Relaxed surfaces of CoVO3 (P-1)

Miller indices refer to the conventional cell with roughly a = 5.4 Å, b = 5.5 Å, c = 5.5 Å, alpha = 53.8°, beta = 56.0°, gamma = 55.3°. A slab's termination, or an adsorbate's site, needn't be the most stable one. Unless it was free, the lattice is the bulk crystal's, which may come from another functional.

A (111) slab with O added as an adsorbate (Co8O25V8, net moment 2 μB), relaxed in r2SCAN+U with the first 12 atoms held:
41
Lattice="5.099 0 0 0.233 8.5541 0 0 0 23.1352" pbc="T T F"
Co 4.814 0.066 6.547
Co 2.38 4.344 6.547
O 2.964 0.098 6.906
O 0.772 1.6 6.909
O 3.306 2.755 6.928
O 0.53 4.374 6.906
O 3.439 5.878 6.909
O 0.875 7.03 6.927
V 4.934 2.826 7.811
V 2.503 7.104 7.81
V 2.439 1.466 8.144
V 5.106 5.743 8.143
O 4.108 1.525 9.067
O 1.526 2.726 9.07
O 4.36 4.164 9.106
O 1.675 5.799 9.066
O 4.184 6.993 9.076
O 1.926 8.439 9.097
Co 2.527 4.253 10.018
Co 5.2 8.522 9.991
Co 2.583 7.124 10.623
Co 5.038 2.895 10.651
O 3.373 0.118 11.523
O 0.806 1.313 11.518
O 3.184 2.973 11.523
O 0.758 7.241 11.518
O 0.954 4.43 11.568
O 3.43 5.576 11.575
V 2.48 1.357 12.406
V 5.102 5.695 12.446
V 5.07 0.085 12.84
V 2.609 4.221 12.924
O 4.144 1.341 13.634
O 1.805 2.845 13.63
O 1.617 0.141 13.683
O 4.183 4.311 13.667
O 1.733 5.56 13.672
O 4.596 7.037 13.703
Co 2.752 7.105 14.148
Co 5.124 2.815 14.561
O 0.467 2.996 16.177

A (111) slab with O added as an adsorbate (Co8O25V8, net moment 2 μB), relaxed in r2SCAN+U with the first 12 atoms held:
41
Lattice="5.099 0 0 0.233 8.5541 0 0 0 23.1352" pbc="T T F"
Co 4.814 0.066 6.547
Co 2.38 4.344 6.547
O 2.964 0.098 6.906
O 0.772 1.6 6.909
O 3.306 2.755 6.928
O 0.53 4.374 6.906
O 3.439 5.878 6.909
O 0.875 7.03 6.927
V 4.934 2.826 7.811
V 2.503 7.104 7.81
V 2.439 1.466 8.144
V 5.106 5.743 8.143
O 4.107 1.525 9.065
O 1.526 2.728 9.069
O 4.363 4.165 9.109
O 1.675 5.798 9.066
O 4.184 6.996 9.074
O 1.926 8.439 9.098
Co 2.53 4.252 10.015
Co 5.199 8.524 9.987
Co 2.583 7.123 10.624
Co 5.044 2.902 10.658
O 3.373 0.121 11.513
O 0.808 1.318 11.521
O 3.187 2.974 11.52
O 0.754 7.244 11.518
O 0.966 4.432 11.579
O 3.434 5.582 11.575
V 2.485 1.355 12.4
V 5.098 5.698 12.451
V 5.076 0.079 12.832
V 2.596 4.22 12.926
O 4.133 1.325 13.632
O 1.82 2.85 13.633
O 1.618 0.136 13.67
O 4.184 4.313 13.666
O 1.734 5.561 13.686
O 4.595 7.034 13.702
Co 2.752 7.109 14.166
Co 5.063 2.794 14.613
O 0.424 2.603 16.183

A (111) slab with O added as an adsorbate (Co8O25V8), relaxed in r2SCAN+U with the first 12 atoms held:
41
Lattice="5.099 0 0 0.233 8.5541 0 0 0 23.1352" pbc="T T F"
Co 4.814 0.066 6.547
Co 2.38 4.344 6.547
O 2.964 0.098 6.906
O 0.772 1.6 6.909
O 3.306 2.755 6.928
O 0.53 4.374 6.906
O 3.439 5.878 6.909
O 0.875 7.03 6.927
V 4.934 2.826 7.811
V 2.503 7.104 7.81
V 2.439 1.466 8.144
V 5.106 5.743 8.143
O 4.103 1.523 9.072
O 1.517 2.719 9.079
O 4.357 4.169 9.101
O 1.675 5.802 9.062
O 4.191 6.992 9.075
O 1.933 8.439 9.109
Co 2.532 4.267 9.983
Co 5.196 8.509 10.024
Co 5.022 2.848 10.615
Co 2.626 7.169 10.657
O 3.206 3.022 11.496
O 0.943 4.39 11.511
O 0.781 7.201 11.528
O 3.458 0.069 11.612
O 0.739 1.277 11.551
O 3.446 5.613 11.607
V 5.171 5.64 12.383
V 2.399 1.464 12.465
V 4.964 0.045 12.888
V 2.67 4.185 12.896
O 1.685 5.524 13.639
O 1.467 0.076 13.678
O 4.138 1.354 13.675
O 1.776 2.882 13.679
O 4.201 4.328 13.69
O 4.565 7.111 13.697
Co 2.692 7.062 14.044
Co 5.097 2.807 14.676
O 0.395 2.937 16.265

A (111) slab with O2H added as an adsorbate (Co8HO26V8, net moment 1 μB), relaxed in r2SCAN+U with the first 12 atoms held:
43
Lattice="5.099 0 0 0.233 8.5541 0 0 0 23.1352" pbc="T T F"
Co 4.814 0.066 6.547
Co 2.38 4.344 6.547
O 2.964 0.098 6.906
O 0.772 1.6 6.909
O 3.306 2.755 6.928
O 0.53 4.374 6.906
O 3.439 5.878 6.909
O 0.875 7.03 6.927
V 4.934 2.826 7.811
V 2.503 7.104 7.81
V 2.439 1.466 8.144
V 5.106 5.743 8.143
O 4.107 1.521 9.066
O 1.517 2.716 9.077
O 4.36 4.162 9.098
O 1.675 5.801 9.066
O 4.193 7.002 9.071
O 1.927 8.44 9.106
Co 2.535 4.246 9.99
Co 5.194 8.528 10.02
Co 5.019 2.844 10.623
Co 2.61 7.175 10.652
O 3.193 2.966 11.515
O 0.938 4.397 11.517
O 3.468 5.599 11.53
O 0.759 7.251 11.528
O 3.392 0.147 11.57
O 0.772 1.3 11.576
V 2.45 1.423 12.441
V 5.147 5.629 12.409
V 2.631 4.361 12.84
V 5.298 8.502 12.929
O 1.683 5.584 13.645
O 1.529 0.048 13.679
O 4.171 1.284 13.667
O 1.935 2.755 13.703
O 4.277 4.418 13.684
O 4.509 7.125 13.652
Co 0.09 2.829 14.146
Co 2.714 7.074 14.532
O 2.722 6.794 16.328
O 3.55 7.909 16.767
H 4.36 7.446 17.033

A (111) slab with O2H added as an adsorbate (Co8HO26V8, net moment 3 μB), relaxed in r2SCAN+U with the first 12 atoms held:
43
Lattice="5.099 0 0 0.233 8.5541 0 0 0 23.1352" pbc="T T F"
Co 4.814 0.066 6.547
Co 2.38 4.344 6.547
O 2.964 0.098 6.906
O 0.772 1.6 6.909
O 3.306 2.755 6.928
O 0.53 4.374 6.906
O 3.439 5.878 6.909
O 0.875 7.03 6.927
V 4.934 2.826 7.811
V 2.503 7.104 7.81
V 2.439 1.466 8.144
V 5.106 5.743 8.143
O 4.107 1.522 9.067
O 1.517 2.716 9.077
O 4.36 4.162 9.098
O 1.674 5.8 9.065
O 4.193 7.004 9.069
O 1.927 8.441 9.106
Co 2.534 4.245 9.991
Co 5.194 8.531 10.018
Co 5.017 2.845 10.624
Co 2.61 7.179 10.652
O 3.191 2.965 11.521
O 0.933 4.396 11.521
O 3.463 5.597 11.518
O 0.757 7.253 11.516
O 3.395 0.155 11.567
O 0.775 1.308 11.587
V 5.142 5.643 12.399
V 2.451 1.413 12.451
V 2.632 4.367 12.835
V 5.3 8.493 12.932
O 1.681 5.599 13.632
O 4.495 7.13 13.635
O 1.542 0.007 13.668
O 4.183 1.279 13.685
O 1.952 2.751 13.72
O 4.274 4.428 13.672
Co 0.097 2.841 14.091
Co 2.672 7.027 14.587
O 2.84 6.394 16.284
O 3.43 7.722 16.454
H 2.744 8.174 16.965
